Relaxed structures from a DFT study of interstitial O in amorphous InGaZnO4 of low density (5.24 g/cm³)

They can include metastable forms and reference structures, such as a clean host or a free molecule. Learned potentials proposed many of the starting structures, and made any amorphous part.

A periodic cell (Ga24In24O97Zn24), relaxed in r2SCAN:
169
Lattice="13.4327 0 0 0 13.4327 0 0 0 13.4327" pbc="T T T"
O 3.062 0.3 0.066
O 3.829 6.315 0.089
O 1.666 2.762 0.346
Zn 7.188 12.491 0.418
Ga 3.402 2.07 0.603
Zn 7.356 3.845 0.572
In 5.744 7.006 0.726
O 13.178 5.128 0.934
In 9.624 6.344 0.942
O 9.903 8.373 0.916
In 1.484 9.937 0.875
O 12.796 9.553 1.03
Ga 8.461 9.429 1.273
In 4.203 12.629 1.433
O 3.279 10.678 1.515
Ga 1.006 3.954 1.598
In 13.021 7.244 1.617
O 7.207 8.135 1.702
O 8.316 5.129 1.781
Zn 2.947 6.58 1.789
O 4.234 1.386 2.081
O 6.439 13.121 2.103
O 7.003 2.817 2.193
O 1.523 7.848 2.189
O 2.438 4.767 2.366
O 11.201 6.135 2.479
Zn 11.735 4.253 2.619
Ga 5.96 1.467 2.683
O 13.245 3.076 2.709
O 4.689 7.346 2.696
O 8.469 10.609 2.652
Ga 12.529 10.114 2.785
O 5.611 10.331 2.873
Ga 6.086 8.582 3.089
O 0.872 10.614 3.059
O 10.22 3.33 3.265
Ga 3.815 10.519 3.283
O 12.383 8.331 3.444
In 8.18 3.989 3.496
O 3.501 12.371 3.51
O 11.297 11.135 3.596
In 6.962 11.762 3.622
Zn 1.414 8.782 3.873
O 0.133 0.193 4.049
Ga 10.932 7.269 3.969
O 9.276 8.023 3.997
Zn 1.501 12.233 4.063
Ga 0.152 2.038 4.207
Zn 2.427 4.415 4.242
In 9.615 10.119 4.37
O 5.937 1.089 4.475
O 3.355 9.243 4.503
Zn 11.955 12.691 4.593
Ga 10.356 2.234 4.711
O 7.028 5.237 4.657
O 1.762 2.686 4.787
O 6.301 8.181 4.848
O 1.048 5.784 4.855
O 10.374 0.391 4.97
Zn 7.853 6.972 4.972
In 4.379 7.374 5.01
Zn 4.386 13.248 5.03
O 8.537 2.605 5.119
O 8.387 11.615 5.204
O 12.114 2.564 5.324
O 3.982 5.328 5.322
O 5.681 11.826 5.339
O 11.328 6.779 5.696
O 0.959 8.829 5.692
Ga 7.051 1.766 5.768
O 2.122 11.682 5.847
In 13.261 7.25 6.11
Zn 6.024 4.81 6.199
O 0.896 5.392 6.329
O 10.334 9.591 6.26
O 12.349 11.867 6.376
Zn 2.067 1.878 6.495
Ga 7.073 11.962 6.484
Ga 9.571 0.212 6.604
O 3.73 0.693 6.583
In 2.664 9.765 6.606
O 7.712 0.334 6.763
O 6.014 2.886 6.798
O 8.455 6.758 6.756
Zn 10.042 7.777 6.93
O 3.588 7.812 6.97
In 2.894 5.224 7.086
O 0.543 0.966 7.213
Ga 11.058 10.93 7.234
In 0.724 12.263 7.24
O 10.149 1.827 7.44
In 12.361 2.251 7.381
O 3.103 3.237 7.498
Ga 4.543 2.113 7.578
O 10.024 12.357 7.852
O 5.843 5.598 7.984
O 7.104 11.271 8.114
O 12.95 7.563 8.221
O 1.126 10.153 8.182
O 3.919 10.922 8.193
Zn 3.615 12.909 8.193
In 7.434 7.032 8.492
O 12.91 3.911 8.551
O 2.253 6.012 8.84
O 11.512 10.02 8.789
O 9.425 8.004 8.915
Ga 9.192 2.171 8.989
In 4.125 7.421 9.026
O 5.979 8.366 9.034
Ga 13.182 9.229 8.962
Zn 5.675 10.277 8.998
O 1.785 12.66 9.014
O 4.42 1.067 9.077
In 0.077 5.816 9.166
Zn 8.355 12.176 9.168
Zn 6.621 4.262 9.253
O 12.179 1.524 9.415
O 7.503 2.563 9.502
Zn 10.958 13.352 9.621
Zn 0.375 0.409 9.739
In 2.473 10.687 9.81
O 9.101 0.446 9.882
Ga 10.083 9.454 9.864
Ga 11.935 3.352 10.085
O 8.165 5.623 10.059
O 12.477 12.378 10.113
O 10.11 3.245 10.165
O 11.715 5.481 10.295
O 5.121 3.962 10.376
O 3.292 8.877 10.353
O 9.191 10.944 10.412
In 9.984 6.598 10.541
Zn 2.496 5.137 10.603
O 0.179 9.503 10.744
O 6.029 11.1 10.742
In 4.293 2.157 10.842
O 2.398 3.255 10.928
O 3.964 6.431 10.937
O 0.799 6.053 11.18
O 3.253 12.077 11.236
O 10.572 8.449 11.297
In 7.692 1.254 11.368
Zn 8.854 4.205 11.397
O 5.689 0.681 11.517
O 1.018 0.816 11.541
Ga 5.052 12.404 11.552
O 12.854 3.376 11.73
In 12.7 11.187 11.723
Zn 0.631 7.908 11.819
Ga 1.066 2.594 11.992
Ga 3.63 7.958 12.06
In 4.844 4.901 12.203
Ga 9.237 11.415 12.195
In 12.431 5.384 12.347
Ga 1.981 12.898 12.312
Zn 6.172 10.064 12.375
O 8.056 2.907 12.497
O 10.136 5.515 12.513
O 8.447 13.047 12.558
O 5.267 8.493 12.748
O 10.929 10.958 12.734
O 4.486 2.937 12.894
O 2.085 8.535 12.882
O 0.905 11.555 12.926
O 12.516 7.386 13.018
O 6.585 5.435 13.138
Zn 11.26 8.978 13.085
O 7.971 10.446 13.229
O 5.426 11.854 13.307

A periodic cell (Ga24In24O97Zn24), relaxed in HSE06:
169
Lattice="13.4327 0 0 0 13.4327 0 0 0 13.4327" pbc="T T T"
O 3.048 0.282 0.097
O 3.796 6.332 0.059
O 1.676 2.755 0.338
Zn 7.19 12.467 0.427
Ga 3.405 2.052 0.603
Zn 7.342 3.84 0.57
In 5.711 7.023 0.706
O 13.144 5.105 0.924
O 9.875 8.348 0.905
In 1.482 9.932 0.873
In 9.645 6.327 0.953
O 12.798 9.566 1.006
Ga 8.442 9.411 1.265
In 4.203 12.621 1.439
O 3.262 10.688 1.523
Ga 0.976 3.931 1.575
In 13.019 7.226 1.617
O 7.179 8.133 1.689
O 8.348 5.103 1.766
Zn 2.935 6.579 1.781
O 4.255 1.371 2.067
O 6.445 13.101 2.111
O 7.003 2.806 2.196
O 1.497 7.842 2.183
O 2.374 4.785 2.34
O 11.204 6.128 2.492
Zn 11.727 4.232 2.6
O 4.669 7.348 2.645
O 8.466 10.598 2.634
Ga 5.973 1.449 2.677
O 13.229 3.042 2.682
Ga 12.522 10.113 2.753
O 5.596 10.319 2.881
O 0.86 10.606 3.05
Ga 6.046 8.563 3.066
O 10.222 3.286 3.235
Ga 3.807 10.52 3.284
O 12.372 8.335 3.412
In 8.204 3.959 3.468
O 3.503 12.369 3.51
O 11.296 11.127 3.575
In 6.96 11.732 3.611
Zn 1.391 8.791 3.867
O 0.122 0.186 4.02
Ga 10.938 7.275 3.968
O 9.288 8.038 3.99
Zn 1.497 12.235 4.037
Ga 0.141 2.026 4.193
Zn 2.317 4.468 4.215
In 9.623 10.124 4.348
O 5.955 1.081 4.464
O 3.338 9.248 4.495
Zn 11.952 12.679 4.583
Ga 10.366 2.216 4.692
O 1.744 2.693 4.75
O 7.139 5.212 4.687
O 6.268 8.148 4.816
O 0.801 5.664 4.894
O 10.383 0.384 4.99
Zn 7.861 7.005 4.962
Zn 4.415 13.246 5.022
O 8.558 2.592 5.112
In 4.351 7.411 5.051
O 8.379 11.585 5.17
O 12.106 2.559 5.317
O 3.757 5.456 5.254
O 5.703 11.827 5.334
Ga 7.08 1.732 5.747
O 11.302 6.819 5.705
O 0.983 8.754 5.699
O 2.091 11.667 5.835
In 13.232 7.234 6.136
O 10.315 9.617 6.25
Zn 2.098 1.884 6.444
Zn 6.416 4.785 6.351
O 0.806 5.345 6.355
O 12.361 11.855 6.374
Ga 7.103 11.946 6.468
Ga 9.601 0.237 6.631
O 3.755 0.708 6.567
In 2.631 9.779 6.606
O 7.744 0.312 6.746
O 6.076 2.854 6.79
O 8.402 6.814 6.774
Zn 10.006 7.807 6.927
In 2.826 5.196 7.047
O 3.623 7.912 7.006
O 0.541 0.987 7.12
Ga 11.064 10.931 7.228
In 0.724 12.305 7.214
In 12.383 2.271 7.369
O 10.164 1.84 7.47
Ga 4.575 2.137 7.549
O 3.129 3.242 7.457
O 10.052 12.366 7.858
O 6.001 5.549 8.035
O 7.131 11.267 8.1
O 12.967 7.574 8.237
O 1.13 10.166 8.206
O 3.927 10.967 8.192
Zn 3.622 12.956 8.194
In 7.445 7.059 8.55
O 12.906 3.915 8.559
O 2.247 6.017 8.795
O 11.507 10.014 8.779
O 9.428 8.004 8.933
Ga 9.215 2.159 9.026
In 4.076 7.485 9.041
O 5.957 8.365 9.047
Ga 13.184 9.244 8.98
Zn 5.69 10.291 8.979
O 1.773 12.689 8.981
O 4.429 1.117 9.061
In 0.061 5.822 9.165
Zn 8.383 12.165 9.163
O 12.213 1.514 9.39
Zn 6.707 4.289 9.397
O 7.537 2.55 9.551
Zn 10.977 13.354 9.629
Zn 0.374 0.384 9.786
In 2.506 10.733 9.781
O 9.116 0.437 9.9
Ga 10.093 9.453 9.874
Ga 11.966 3.327 10.086
O 8.203 5.637 10.118
O 10.151 3.219 10.194
O 12.474 12.379 10.178
O 11.715 5.487 10.302
O 5.139 3.988 10.418
O 3.246 8.909 10.363
O 9.192 10.933 10.422
Zn 2.491 5.15 10.563
In 10.001 6.603 10.558
O 6.002 11.109 10.737
In 4.32 2.181 10.83
O 0.101 9.488 10.771
O 2.419 3.268 10.921
O 3.943 6.452 10.917
O 0.793 6.06 11.158
O 3.245 12.112 11.223
O 10.553 8.445 11.308
In 7.703 1.249 11.387
O 5.697 0.688 11.496
Zn 8.961 4.179 11.469
O 1.038 0.824 11.559
Ga 5.047 12.419 11.553
O 12.884 3.38 11.72
Zn 0.615 7.911 11.827
In 12.694 11.178 11.766
Ga 1.095 2.602 11.985
Ga 3.608 7.96 12.06
In 4.797 4.907 12.224
Ga 9.233 11.409 12.201
In 12.443 5.381 12.338
Ga 1.98 12.898 12.332
Zn 6.163 10.067 12.36
O 8.08 2.89 12.517
O 10.17 5.508 12.534
O 8.444 13.039 12.564
O 5.248 8.498 12.73
O 10.918 10.95 12.743
O 4.464 2.931 12.888
O 2.071 8.543 12.883
O 0.908 11.555 12.934
O 12.512 7.368 13.035
Zn 11.244 8.963 13.096
O 6.522 5.42 13.178
O 7.961 10.438 13.225
O 5.416 11.87 13.304

A periodic cell (Ga24In24O97Zn24, charge -1, net moment 1 μB), relaxed in r2SCAN:
169
Lattice="13.4327 0 0 0 13.4327 0 0 0 13.4327" pbc="T T T"
O 3.141 0.349 0.009
O 3.825 6.235 0.154
O 1.687 2.767 0.39
Zn 7.18 12.48 0.443
Ga 3.435 2.109 0.609
Zn 7.316 3.854 0.584
In 5.684 7.029 0.745
O 13.294 5.181 0.824
In 1.555 9.898 0.832
In 9.63 6.28 0.916
O 9.838 8.317 0.89
O 12.817 9.673 0.869
Ga 8.4 9.374 1.298
In 4.202 12.662 1.418
In 13.044 7.231 1.518
O 3.317 10.712 1.478
Ga 0.991 3.972 1.612
O 8.356 5.067 1.797
Zn 2.899 6.587 1.807
O 7.141 8.107 1.787
O 1.52 7.957 2.017
O 4.206 1.422 2.115
O 6.409 13.112 2.126
O 6.97 2.807 2.204
O 2.397 4.778 2.446
O 11.232 6.097 2.45
O 8.484 10.61 2.63
Ga 5.936 1.46 2.72
O 13.221 3.141 2.75
Zn 11.667 4.233 2.708
O 4.582 7.34 2.705
Ga 12.545 10.154 2.656
O 5.61 10.281 2.902
O 0.886 10.59 3.021
O 12.369 8.359 3.243
Ga 5.987 8.509 3.182
O 10.179 3.26 3.291
Ga 3.811 10.559 3.254
In 8.153 3.956 3.522
O 11.32 11.138 3.542
O 3.489 12.408 3.485
In 6.953 11.716 3.617
Ga 10.979 7.299 3.918
Zn 1.409 8.708 3.852
O 0.108 0.212 3.978
O 9.294 8.008 3.991
Zn 1.471 12.222 4.027
Ga 0.124 2.047 4.233
Zn 2.734 4.235 4.201
In 9.642 10.114 4.337
O 5.882 1.112 4.512
O 3.298 9.356 4.484
Zn 11.952 12.686 4.575
O 7.02 5.195 4.689
O 1.836 6.928 4.702
Ga 10.322 2.195 4.759
O 1.748 2.716 4.805
O 6.126 8.017 4.913
O 10.354 0.354 5.006
Zn 7.797 6.967 4.99
In 4.051 7.336 4.989
O 8.504 2.568 5.148
Zn 4.349 13.219 5.059
O 8.367 11.572 5.2
O 12.081 2.559 5.343
O 5.665 11.816 5.326
O 3.967 5.191 5.413
O 11.507 6.865 5.609
O 0.832 9.033 5.666
Ga 7.011 1.756 5.811
O 2.115 11.769 5.827
In 0.072 7.174 6.118
Zn 5.957 4.827 6.219
O 10.324 9.595 6.235
O 12.316 11.875 6.36
Zn 2.064 1.805 6.489
Ga 7.052 11.928 6.481
Ga 9.541 0.179 6.64
O 3.736 0.675 6.624
In 2.709 9.872 6.581
O 8.558 6.762 6.714
O 7.679 0.302 6.773
O 5.985 2.886 6.841
O 0.58 5.343 6.87
Zn 10.174 7.745 6.863
O 0.479 0.925 7.025
In 2.605 5.074 7.017
O 3.612 8.001 6.971
Ga 11.036 10.924 7.215
In 0.694 12.265 7.231
O 10.114 1.809 7.449
In 12.33 2.177 7.412
O 3.024 3.155 7.544
Ga 4.519 2.113 7.618
O 9.986 12.32 7.882
O 5.922 5.64 7.999
O 1.103 10.19 8.131
O 7.056 11.218 8.102
O 12.944 7.607 8.215
O 3.884 11.003 8.216
Zn 3.561 12.949 8.287
In 7.507 7.064 8.436
O 12.948 3.681 8.699
O 2.48 6.032 8.799
O 11.52 10.077 8.791
In 4.208 7.345 8.925
O 9.479 8.021 8.871
Ga 13.177 9.249 8.948
Ga 9.185 2.121 9.02
In 0.053 5.714 8.961
O 6.035 8.358 9.035
Zn 5.599 10.246 9.01
O 1.683 12.678 9.046
O 4.394 1.087 9.131
Zn 8.226 12.128 9.228
Zn 6.667 4.299 9.271
O 12.094 1.347 9.422
O 7.511 2.575 9.522
Zn 10.868 13.185 9.686
Ga 10.096 9.474 9.843
In 2.407 10.674 9.812
Zn 0.251 0.284 9.891
O 9.022 0.391 9.892
O 8.222 5.618 10.034
Ga 11.932 3.184 10.157
O 11.716 5.437 10.21
O 3.428 8.937 10.244
O 10.114 3.132 10.25
O 5.164 3.99 10.396
O 9.184 10.941 10.433
O 12.372 12.322 10.387
In 10.038 6.598 10.476
Zn 2.522 5.19 10.552
O 0.268 9.566 10.713
O 6.076 11.134 10.722
In 4.332 2.196 10.886
O 2.453 3.321 11.009
O 0.78 6.061 11.012
O 4.009 6.47 10.957
O 3.275 12.097 11.186
O 10.603 8.451 11.256
In 7.711 1.267 11.406
Zn 8.882 4.218 11.405
O 5.712 0.696 11.53
Ga 5.068 12.423 11.533
O 1.05 0.849 11.57
Zn 0.668 7.89 11.71
O 12.855 3.333 11.783
Ga 3.677 8.053 11.925
In 12.712 11.087 11.941
Ga 1.105 2.625 12.019
In 4.854 4.941 12.215
In 12.473 5.398 12.241
Ga 9.212 11.392 12.227
Ga 2.032 12.923 12.294
Zn 6.174 10.082 12.358
O 8.064 2.932 12.519
O 10.181 5.515 12.478
O 8.447 13.038 12.595
O 2.123 8.567 12.747
O 5.257 8.523 12.757
O 10.861 10.913 12.822
O 4.559 2.965 12.936
O 12.54 7.408 12.934
O 0.996 11.584 12.959
Zn 11.196 8.927 13.073
O 6.604 5.479 13.164
O 7.938 10.416 13.252
O 5.427 11.869 13.292

A periodic cell (Ga24In24O97Zn24, charge -1, net moment 1 μB), relaxed in HSE06:
169
Lattice="13.4327 0 0 0 13.4327 0 0 0 13.4327" pbc="T T T"
O 3.125 0.335 0.037
O 3.831 6.195 0.176
O 1.706 2.776 0.387
Zn 7.183 12.471 0.452
Ga 3.445 2.095 0.599
Zn 7.333 3.847 0.581
In 5.663 7.024 0.743
O 13.287 5.161 0.809
O 12.822 9.706 0.827
In 1.558 9.891 0.828
In 9.645 6.264 0.917
O 9.809 8.292 0.884
Ga 8.383 9.355 1.297
In 4.197 12.657 1.424
In 13.05 7.197 1.514
O 3.307 10.716 1.491
Ga 0.982 3.961 1.609
O 8.391 5.044 1.793
Zn 2.894 6.576 1.809
O 7.112 8.103 1.781
O 1.499 7.936 2.003
O 4.233 1.415 2.096
O 6.423 13.098 2.143
O 6.98 2.798 2.205
O 2.349 4.79 2.476
O 11.238 6.08 2.451
Ga 12.538 10.158 2.615
O 8.481 10.586 2.628
Ga 5.955 1.448 2.713
O 13.208 3.116 2.725
Zn 11.647 4.202 2.68
O 4.563 7.337 2.712
O 5.605 10.271 2.914
O 0.868 10.607 2.991
O 12.35 8.362 3.19
Ga 5.964 8.497 3.176
O 10.169 3.225 3.27
Ga 3.814 10.565 3.261
In 8.159 3.941 3.511
O 11.317 11.123 3.524
O 3.492 12.412 3.484
In 6.961 11.688 3.61
Zn 1.415 8.745 3.825
Ga 10.989 7.299 3.902
O 0.094 0.207 3.967
O 9.311 8.01 3.996
Zn 1.467 12.225 4.005
Ga 0.111 2.037 4.214
Zn 2.757 4.21 4.204
In 9.65 10.106 4.327
O 5.885 1.143 4.506
O 3.297 9.364 4.484
Zn 11.943 12.669 4.567
Ga 10.323 2.184 4.746
O 7.054 5.177 4.688
O 1.737 2.7 4.772
O 1.826 6.96 4.798
O 6.118 8 4.899
O 10.357 0.352 5.018
Zn 7.797 6.963 4.991
In 4.053 7.359 5.017
Zn 4.379 13.243 5.04
O 8.517 2.569 5.149
O 8.364 11.541 5.182
O 12.075 2.556 5.335
O 5.688 11.839 5.311
O 3.952 5.215 5.417
O 11.508 6.875 5.596
O 0.863 8.969 5.687
Ga 7.024 1.758 5.805
O 2.077 11.74 5.817
Zn 5.985 4.818 6.222
In 0.039 7.163 6.157
O 10.332 9.61 6.227
O 12.32 11.869 6.365
Zn 2.052 1.806 6.461
Ga 7.072 11.929 6.465
O 3.724 0.678 6.604
In 2.695 9.873 6.586
Ga 9.558 0.197 6.654
O 7.699 0.299 6.75
O 8.547 6.791 6.72
O 5.984 2.872 6.829
O 0.58 5.359 6.928
Zn 10.161 7.765 6.853
O 0.465 0.933 7.007
In 2.6 5.095 7.02
O 3.653 8.053 6.98
Ga 11.04 10.925 7.22
In 0.691 12.28 7.218
In 12.33 2.184 7.404
O 10.126 1.813 7.468
O 3.017 3.17 7.49
Ga 4.502 2.123 7.585
O 9.997 12.327 7.882
O 5.974 5.627 7.996
O 7.06 11.246 8.093
O 12.94 7.621 8.236
O 1.107 10.194 8.16
O 3.89 11.023 8.208
Zn 3.558 12.972 8.277
In 7.514 7.061 8.446
O 12.884 3.697 8.688
O 2.55 6.054 8.784
O 11.512 10.08 8.797
In 4.212 7.378 8.937
O 9.473 8.023 8.885
Ga 9.2 2.121 9.039
In 13.431 5.72 8.978
O 6.041 8.355 9.03
Ga 13.175 9.262 8.973
Zn 5.621 10.255 8.998
O 1.675 12.684 9.022
O 4.372 1.127 9.11
Zn 8.268 12.124 9.207
Zn 6.69 4.308 9.297
O 12.119 1.336 9.414
O 7.533 2.575 9.538
Zn 10.884 13.195 9.718
In 2.438 10.701 9.787
Zn 0.26 0.264 9.922
O 9.035 0.395 9.903
Ga 10.093 9.471 9.854
O 8.235 5.623 10.053
Ga 11.948 3.137 10.164
O 11.697 5.469 10.227
O 3.417 8.957 10.245
O 10.139 3.114 10.268
O 5.18 4.008 10.416
O 9.175 10.933 10.44
Zn 2.524 5.216 10.535
In 10.023 6.608 10.491
O 12.371 12.334 10.455
O 0.211 9.557 10.745
O 6.039 11.119 10.734
In 4.345 2.218 10.863
O 2.465 3.34 11
O 0.767 6.065 10.985
O 4.008 6.487 10.978
O 3.266 12.116 11.181
O 10.561 8.447 11.273
In 7.709 1.261 11.407
Zn 8.923 4.201 11.425
O 5.712 0.697 11.485
Ga 5.062 12.429 11.534
O 1.077 0.863 11.577
Zn 0.651 7.893 11.722
O 12.879 3.34 11.769
Ga 3.671 8.075 11.917
Ga 1.131 2.639 12.017
In 12.71 11.082 11.988
In 4.848 4.94 12.226
In 12.468 5.395 12.231
Ga 9.202 11.387 12.231
Ga 2.03 12.924 12.306
Zn 6.163 10.082 12.371
O 8.076 2.912 12.518
O 10.191 5.505 12.492
O 8.438 13.032 12.591
O 2.12 8.561 12.75
O 5.237 8.525 12.773
O 10.846 10.905 12.821
O 4.546 2.952 12.912
O 12.53 7.391 12.951
O 1.005 11.585 12.965
Zn 11.177 8.914 13.082
O 6.582 5.471 13.189
O 7.928 10.415 13.26
O 5.419 11.895 13.296

A periodic cell (Ga24In24O97Zn24, charge -1, net moment 1 μB), relaxed in HSE06:
169
Lattice="13.4327 0 0 0 13.4327 0 0 0 13.4327" pbc="T T T"
O 3.883 6.262 0.149
O 1.725 2.709 0.299
Zn 7.202 12.449 0.451
Ga 3.469 2.067 0.555
Zn 7.298 3.875 0.573
In 5.744 7.051 0.679
O 12.877 9.864 0.717
O 13.047 4.921 0.79
In 1.586 9.874 0.811
In 9.636 6.274 0.942
O 9.835 8.305 0.85
Ga 8.452 9.411 1.251
In 4.219 12.626 1.398
Ga 0.869 3.795 1.507
O 3.333 10.692 1.482
In 13.155 6.888 1.738
O 7.18 8.147 1.697
O 8.278 5.129 1.789
Zn 2.958 6.609 1.777
O 4.223 1.379 2.063
O 1.538 7.936 2.057
O 6.403 13.092 2.107
O 6.965 2.807 2.198
O 2.148 4.859 2.28
O 11.128 6.076 2.47
Ga 12.517 10.171 2.517
O 13.155 2.865 2.604
O 8.475 10.632 2.595
Ga 5.936 1.45 2.691
Zn 11.779 4.232 2.741
O 4.668 7.355 2.667
O 5.622 10.302 2.898
O 0.849 10.605 2.961
O 12.312 8.394 3.108
Ga 6.06 8.543 3.088
O 10.212 3.283 3.271
Ga 3.828 10.53 3.254
In 8.201 3.948 3.464
O 11.311 11.137 3.452
O 3.502 12.373 3.482
O 0.226 5.67 3.582
In 6.958 11.73 3.616
Zn 1.338 8.815 3.785
Ga 10.957 7.34 3.852
O 0.111 0.146 3.988
O 9.287 8.073 3.954
Zn 1.485 12.2 3.977
Ga 0.069 1.974 4.19
Zn 1.902 4.62 4.173
In 9.661 10.149 4.293
O 3.293 9.278 4.434
O 5.905 1.057 4.469
Zn 11.931 12.647 4.539
Ga 10.314 2.169 4.701
O 7.184 5.201 4.729
O 1.58 2.821 4.766
O 6.256 8.094 4.83
O 10.35 0.337 5.006
Zn 7.891 7.015 4.969
In 4.282 7.445 5.012
O 8.505 2.547 5.091
O 3.263 5.665 5.142
Zn 4.378 13.192 5.06
O 8.378 11.553 5.162
O 12.048 2.515 5.321
O 5.707 11.811 5.34
O 11.354 6.895 5.581
O 1.019 8.611 5.615
Ga 7.044 1.687 5.75
O 2.079 11.644 5.782
In 13.253 7.164 6.224
O 10.354 9.632 6.197
O 12.383 11.807 6.298
Zn 2.066 1.916 6.387
Zn 6.571 4.755 6.423
Ga 7.113 11.899 6.481
O 3.698 0.703 6.575
In 2.602 9.769 6.561
Ga 9.57 0.186 6.664
O 7.709 0.27 6.745
O 6.064 2.839 6.79
O 8.496 6.827 6.769
O 0.565 5.415 6.927
Zn 10.082 7.84 6.882
O 0.517 0.962 6.972
In 2.615 5.181 7.015
O 3.753 8.065 6.965
In 0.721 12.317 7.149
Ga 11.08 10.935 7.197
In 12.315 2.136 7.376
O 3.107 3.26 7.376
O 10.09 1.822 7.463
Ga 4.536 2.148 7.523
O 10.088 12.34 7.856
O 6.111 5.591 8.043
O 1.112 10.1 8.142
O 7.104 11.155 8.077
O 3.869 11.047 8.205
O 12.822 7.601 8.289
Zn 3.527 13 8.286
In 7.527 7.12 8.537
O 12.838 3.665 8.668
O 2.551 6.111 8.783
O 11.547 10.11 8.788
O 9.456 8.099 8.944
Zn 5.568 10.273 8.919
In 13.372 5.686 8.995
In 4.184 7.437 8.974
Ga 13.172 9.238 9.019
O 1.614 12.636 9.005
O 4.366 1.168 9.062
Ga 9.185 2.057 9.054
O 6.021 8.383 9.078
O 12.073 1.249 9.357
Zn 6.78 4.346 9.431
Zn 7.903 12.048 9.532
O 7.547 2.589 9.579
Zn 10.783 13.034 9.677
In 2.407 10.696 9.765
Zn 0.172 0.172 9.94
O 8.935 0.331 9.894
Ga 10.159 9.532 9.891
Ga 11.945 3.021 10.143
O 8.273 5.671 10.101
O 11.664 5.464 10.245
O 10.14 3.036 10.302
O 3.455 9.01 10.273
O 5.182 4.052 10.402
Zn 2.503 5.248 10.524
In 10.05 6.671 10.528
O 9.254 10.998 10.479
O 6.209 11.263 10.646
O 12.279 12.329 10.589
In 4.377 2.248 10.821
O 0.244 9.55 10.773
O 2.492 3.364 10.949
O 0.741 6.061 10.985
O 3.993 6.509 10.97
O 3.348 12.152 11.068
O 10.736 8.483 11.265
In 7.755 1.3 11.447
O 5.749 0.746 11.459
O 1.137 0.845 11.483
Zn 9.011 4.209 11.458
Ga 5.11 12.482 11.499
O 12.904 3.304 11.703
Zn 0.635 7.875 11.795
Ga 1.156 2.616 11.927
Ga 3.7 8.088 11.934
In 12.735 11.077 12.101
In 4.828 4.954 12.215
In 12.438 5.37 12.239
Ga 2.109 12.926 12.219
Zn 6.219 10.126 12.299
Ga 9.277 11.443 12.277
O 10.185 5.55 12.501
O 8.12 2.946 12.553
O 8.47 13.07 12.627
O 5.304 8.561 12.705
O 2.15 8.525 12.773
O 4.56 2.968 12.894
O 10.852 10.888 12.914
O 1.131 11.572 12.889
O 6.594 5.48 13.111
O 12.639 7.325 13.133
Zn 11.293 8.854 13.137
O 7.95 10.456 13.227
O 5.443 11.872 13.232
O 3.215 0.312 13.39
